Relaxed crystal structures

Ca3Sn2O7 (Cmc21), relaxed in r2SCANh:
{"group": "Cmc2_1", "cell": {"a": 19.623, "b": 5.547, "c": 5.701}, "sites": [["Ca", "4a", 0, 0.2368, 0], ["Ca", "8b", 0.1915, 0.2416, 0.1105], ["Sn", "8b", 0.1002, 0.2512, 0.5543], ["O", "4a", 0, 0.3524, 0.5916], ["O", "8b", 0.0786, 0.0516, 0.2547], ["O", "8b", 0.1206, 0.4485, 0.8517], ["O", "8b", 0.2001, 0.1612, 0.5184]]}

Sr3Sn2O7 (Cmc21), relaxed in r2SCANh:
{"group": "Cmc2_1", "cell": {"a": 20.641, "b": 5.737, "c": 5.708}, "sites": [["Sr", "4a", 0, 0.248, 0], ["Sr", "8b", 0.1873, 0.2407, 0.0395], ["Sn", "8b", 0.0982, 0.2507, 0.5214], ["O", "4a", 0, 0.3093, 0.5318], ["O", "8b", 0.0855, 0.0278, 0.2434], ["O", "8b", 0.1081, 0.4714, 0.7998], ["O", "8b", 0.1963, 0.2023, 0.5124]]}

Ca3Ti2O7 (Cmc21), relaxed in r2SCANh:
{"group": "Cmc2_1", "cell": {"a": 19.362, "b": 5.394, "c": 5.431}, "sites": [["Ca", "4a", 0, 0.2465, 0], ["Ca", "8b", 0.1875, 0.2413, 0.0727], ["Ti", "8b", 0.0995, 0.25, 0.5415], ["O", "4a", 0, 0.3198, 0.5498], ["O", "8b", 0.0846, 0.0383, 0.2441], ["O", "8b", 0.1117, 0.4608, 0.8222], ["O", "8b", 0.1974, 0.1879, 0.5161]]}

Ca3Pb2O7 (Cmc21), relaxed in r2SCANh:
{"group": "Cmc2_1", "cell": {"a": 19.756, "b": 5.713, "c": 5.954}, "sites": [["Ca", "4a", 0, 0.2321, 0], ["Ca", "8b", 0.1932, 0.2423, 0.1283], ["Pb", "8b", 0.1023, 0.2511, 0.5613], ["O", "4a", 0, 0.376, 0.6197], ["O", "8b", 0.0761, 0.0622, 0.2518], ["O", "8b", 0.1295, 0.4437, 0.8609], ["O", "8b", 0.2036, 0.1378, 0.509]]}

Mg3Sn2O7 (Cmc21), relaxed in r2SCANh:
{"group": "Cmc2_1", "cell": {"a": 18.332, "b": 5.294, "c": 5.404}, "sites": [["Mg", "4a", 0, 0.2599, 0], ["Mg", "8b", 0.2002, 0.2345, 0.0959], ["Sn", "8b", 0.1053, 0.248, 0.5378], ["O", "4a", 0, 0.3774, 0.6242], ["O", "8b", 0.0769, 0.088, 0.204], ["O", "8b", 0.1367, 0.4303, 0.8502], ["O", "8b", 0.2074, 0.1201, 0.4631]]}
